Relaxed structures: Cu(001) on LaOBr(001) (matlockite structure)

The metal film is strained to fit the substrate, and the learned potential PET-MAD placed it. DFT then relaxed the substrate's upper half and the film's two nearest planes, with the rest of the film rigid.

The substrate's slab alone (20 Br, 20 La and 20 O atoms), relaxed in r2SCAN+rVV10:
60
Lattice="4.1434 8.2869 0 -8.2869 4.1434 0 0 0 31.9306" pbc="T T F"
Br -6.217 4.141 5.5
Br -2.073 4.141 5.5
Br 2.07 4.141 5.5
Br -2.073 8.285 5.5
Br 2.07 8.285 5.5
La -0.002 2.07 7.087
La -4.145 6.213 7.087
La -0.002 6.213 7.087
La -4.145 10.357 7.087
La -0.002 10.357 7.087
O -2.074 2.07 8.278
O -4.146 4.142 8.278
O -0.002 4.142 8.278
O -6.217 6.213 8.278
O -2.074 6.213 8.278
O 2.07 6.213 8.278
O -4.146 8.285 8.278
O -0.002 8.285 8.278
O 4.141 8.285 8.278
O -2.074 10.357 8.278
La -6.217 4.142 9.472
La -2.074 4.142 9.472
La 2.07 4.142 9.472
La -2.073 8.285 9.472
La 2.07 8.285 9.472
Br -4.143 2.072 10.97
Br 0 2.072 10.97
Br -4.143 6.215 10.97
Br 0 6.215 10.97
Br -4.143 10.359 10.97
Br -6.215 4.143 13.006
Br -2.072 4.143 13.006
Br 2.072 4.143 13.006
Br -2.072 8.287 13.006
Br 2.072 8.287 13.006
La -0.002 2.07 14.503
La -4.145 6.213 14.503
La -0.002 6.213 14.503
La -4.145 10.357 14.503
La -0.002 10.357 14.503
O -2.074 2.07 15.696
O -4.146 4.141 15.696
O -0.003 4.141 15.696
O -6.218 6.213 15.696
O -2.074 6.213 15.696
O 2.069 6.213 15.696
O -4.146 8.285 15.696
O -0.002 8.285 15.696
O 4.141 8.285 15.696
O -2.074 10.357 15.696
La -6.218 4.141 16.887
La -2.074 4.141 16.887
La 2.069 4.141 16.887
La -2.074 8.285 16.887
La 2.069 8.285 16.887
Br -0.002 2.07 18.474
Br -4.146 6.213 18.474
Br -0.002 6.213 18.474
Br -4.146 10.356 18.474
Br -0.002 10.356 18.474

The strained film alone (52 Cu atoms), relaxed in r2SCAN+rVV10:
52
Lattice="4.1434 8.2869 0 -8.2869 4.1434 0 0 0 31.9306" pbc="T T F"
Cu -0.849 2.074 20.779
Cu -4.355 3.03 20.779
Cu 1.382 3.348 20.779
Cu -7.861 3.986 20.779
Cu -2.124 4.305 20.779
Cu -5.63 5.261 20.779
Cu 0.107 5.579 20.779
Cu -3.399 6.536 20.779
Cu 2.338 6.854 20.779
Cu -1.168 7.811 20.779
Cu -4.674 8.767 20.779
Cu 1.063 9.085 20.779
Cu -2.443 10.042 20.779
Cu -2.601 2.552 22.468
Cu -6.107 3.508 22.468
Cu -0.37 3.827 22.468
Cu -3.876 4.783 22.468
Cu 1.861 5.102 22.468
Cu -7.382 5.739 22.468
Cu -1.645 6.058 22.468
Cu -5.151 7.014 22.468
Cu 0.586 7.333 22.468
Cu -2.92 8.289 22.468
Cu 2.817 8.608 22.468
Cu -0.689 9.564 22.468
Cu -4.194 10.52 22.468
Cu -0.847 2.075 24.244
Cu -4.353 3.031 24.244
Cu 1.384 3.35 24.244
Cu -7.859 3.988 24.244
Cu -2.122 4.306 24.244
Cu -5.628 5.263 24.244
Cu 0.109 5.581 24.244
Cu -3.397 6.537 24.244
Cu 2.34 6.856 24.244
Cu -1.166 7.812 24.244
Cu -4.672 8.769 24.244
Cu 1.065 9.087 24.244
Cu -2.441 10.043 24.244
Cu -2.601 2.553 26.024
Cu -6.106 3.509 26.024
Cu -0.369 3.828 26.024
Cu -3.875 4.784 26.024
Cu 1.862 5.103 26.024
Cu -7.381 5.741 26.024
Cu -1.644 6.059 26.024
Cu -5.15 7.015 26.024
Cu 0.587 7.334 26.024
Cu -2.919 8.29 26.024
Cu 2.818 8.609 26.024
Cu -0.688 9.565 26.024
Cu -4.194 10.521 26.024
